Relaxed structures from a DFT study of NH adsorbed on Mo/Si-terminated tetragonal MoSi2(110)

They can include metastable forms and reference structures, such as a clean host or a free molecule. Learned potentials proposed many of the starting structures, and made any amorphous part.

A slab (HMo28NSi56), relaxed in rev-vdW-DF2 with the first 42 atoms held:
86
Lattice="12.0174 0 0 -6.0044 10.4182 0 0 0 22.5" pbc="T T F"
Si 10.746 0.245 6
Mo 8.155 0.744 6
Si 5.564 1.243 6
Si 3.021 1.733 6
Mo 0.43 2.232 6
Si 9.857 2.732 6
Si 7.314 3.222 6
Mo 4.723 3.721 6
Si 2.132 4.22 6
Si -0.411 4.71 6
Mo -3.002 5.209 6
Si 6.424 5.708 6
Si 3.881 6.198 6
Mo 1.29 6.697 6
Si -1.301 7.197 6
Si -3.844 7.686 6
Mo 5.583 8.186 6
Si 2.992 8.685 6
Si 0.449 9.175 6
Mo -2.142 9.674 6
Si -4.733 10.173 6
Mo 0 0 8.274
Si 9.426 0.499 8.274
Si 6.884 0.989 8.274
Mo 4.293 1.488 8.274
Si 1.702 1.988 8.274
Si -0.841 2.477 8.274
Mo 8.585 2.977 8.274
Si 5.994 3.476 8.274
Si 3.451 3.966 8.274
Mo 0.86 4.465 8.274
Si -1.731 4.964 8.274
Si 7.744 5.454 8.274
Mo 5.153 5.953 8.274
Si 2.562 6.452 8.274
Si 0.019 6.942 8.274
Mo -2.572 7.441 8.274
Si 6.854 7.941 8.274
Si 4.312 8.431 8.274
Mo 1.721 8.93 8.274
Si -0.871 9.429 8.274
Si -3.413 9.919 8.274
Mo 8.156 0.753 10.502
Mo 0.429 2.223 10.503
Mo 4.72 3.72 10.523
Mo 9.016 5.204 10.53
Si 3.902 6.194 10.526
Si -1.321 7.201 10.526
Mo 5.582 8.191 10.53
Mo -2.139 9.675 10.523
Si 10.746 0.249 10.562
Si 5.565 1.245 10.562
Si 3.02 1.731 10.562
Si 9.857 2.728 10.562
Si 7.312 3.221 10.572
Si 2.13 4.207 10.576
Si -0.413 4.697 10.577
Si 6.428 5.708 10.579
Mo 1.29 6.697 10.563
Si -3.847 7.686 10.579
Si 2.994 8.697 10.577
Si 0.451 9.188 10.577
Si -4.732 10.173 10.572
Mo -0.001 0.023 12.717
Mo 4.293 1.488 12.711
Mo 8.586 2.953 12.717
Mo 0.86 4.459 12.734
Mo 5.144 5.956 12.723
Mo -2.563 7.438 12.723
Mo 1.72 8.934 12.735
Si 9.398 0.481 12.794
Si 6.905 0.97 12.794
Si 1.681 2.006 12.794
Si -0.813 2.494 12.795
Si 5.958 3.484 12.837
Si 2.668 6.436 12.76
Si -0.088 6.958 12.759
Si -3.377 9.91 12.837
Si 3.476 3.956 12.854
Si -1.757 4.952 12.864
Si 7.785 5.444 12.853
Si 6.813 7.95 12.853
Si 4.338 8.441 12.864
Si -0.896 9.438 12.854
N 1.291 6.704 13.942
H 1.29 6.704 14.968

A slab (HMo28NSi56), relaxed in rev-vdW-DF2 with the first 42 atoms held:
86
Lattice="12.0174 0 0 -6.0044 10.4182 0 0 0 22.5" pbc="T T F"
Si 10.746 0.245 6
Mo 8.155 0.744 6
Si 5.564 1.243 6
Si 3.021 1.733 6
Mo 0.43 2.232 6
Si 9.857 2.732 6
Si 7.314 3.222 6
Mo 4.723 3.721 6
Si 2.132 4.22 6
Si -0.411 4.71 6
Mo -3.002 5.209 6
Si 6.424 5.708 6
Si 3.881 6.198 6
Mo 1.29 6.697 6
Si -1.301 7.197 6
Si -3.844 7.686 6
Mo 5.583 8.186 6
Si 2.992 8.685 6
Si 0.449 9.175 6
Mo -2.142 9.674 6
Si -4.733 10.173 6
Mo 0 0 8.274
Si 9.426 0.499 8.274
Si 6.884 0.989 8.274
Mo 4.293 1.488 8.274
Si 1.702 1.988 8.274
Si -0.841 2.477 8.274
Mo 8.585 2.977 8.274
Si 5.994 3.476 8.274
Si 3.451 3.966 8.274
Mo 0.86 4.465 8.274
Si -1.731 4.964 8.274
Si 7.744 5.454 8.274
Mo 5.153 5.953 8.274
Si 2.562 6.452 8.274
Si 0.019 6.942 8.274
Mo -2.572 7.441 8.274
Si 6.854 7.941 8.274
Si 4.312 8.431 8.274
Mo 1.721 8.93 8.274
Si -0.871 9.429 8.274
Si -3.413 9.919 8.274
Mo 8.145 0.748 10.545
Mo 0.43 2.233 10.507
Mo 4.732 3.718 10.545
Mo 9.012 5.212 10.52
Mo 1.288 6.685 10.512
Mo 5.585 8.199 10.512
Mo -2.139 9.672 10.52
Si 10.74 0.251 10.58
Si 5.562 1.239 10.57
Si 3.02 1.73 10.568
Si 9.857 2.736 10.569
Si 7.316 3.227 10.57
Si 2.138 4.215 10.58
Si -0.412 4.708 10.558
Si 6.425 5.734 10.563
Si 3.877 6.209 10.564
Si -1.302 7.189 10.565
Si -3.842 7.694 10.565
Si 2.996 8.675 10.564
Si 0.449 9.15 10.563
Si -4.732 10.177 10.558
Mo 0.019 0.024 12.712
Mo 4.307 1.46 12.728
Mo 8.57 3.006 12.728
Mo 0.841 4.442 12.712
Mo 5.125 6 12.718
Mo -2.572 7.442 12.712
Mo 1.748 8.884 12.718
Si 6.867 0.727 12.764
Si 1.7 1.984 12.8
Si -0.84 2.482 12.801
Si 6.009 3.739 12.764
Si -1.752 4.937 12.814
Si 2.529 6.39 12.832
Si 0.047 6.935 12.822
Si 6.827 7.949 12.823
Si 4.344 8.495 12.832
Si -3.393 9.947 12.814
Si 9.414 0.503 12.898
Si 3.463 3.963 12.898
Si 7.787 5.497 12.857
Si -0.914 9.388 12.858
N 6.441 2.234 13.694
H 6.441 2.235 14.719
